Relaxed point defects in Hf10Ge7 (P-31m)

Each is one defect in a periodic cell, named by the atoms that it adds and removes. Nearby atoms may have rearranged, and its site needn't be the most stable one. Unless it was free, the lattice is the bulk crystal's, which may come from another functional.

One interstitial He atom (Ge7HeHf10), relaxed in r2SCAN with the lattice free:
18
Lattice="0.0102 -0.0177 -5.6192 -4.0613 -7.047 -0.0146 -8.1335 0.0063 0.0146" pbc="T T T"
Ge -4.065 -7.038 -5.614
Hf -8.136 -4.681 -5.615
Hf -4.071 -2.334 -5.615
Hf -9.959 -7.011 -4.242
Ge -7.197 -7.027 -4.214
Hf -5.154 -5.151 -4.157
Ge -2.508 -4.32 -4.214
Ge -6.544 -2.743 -4.212
Hf -1.141 -1.92 -4.242
Hf -8.132 -4.656 -2.805
Hf -4.094 -2.325 -2.805
He -7.749 -0.656 -2.72
Ge -9.058 -7.013 -1.42
Hf -6.276 -7.001 -1.426
Hf -2.991 -5.104 -1.426
Ge -5.638 -4.313 -1.382
Ge -1.59 -2.701 -1.42
Hf -7.02 -1.92 -1.355
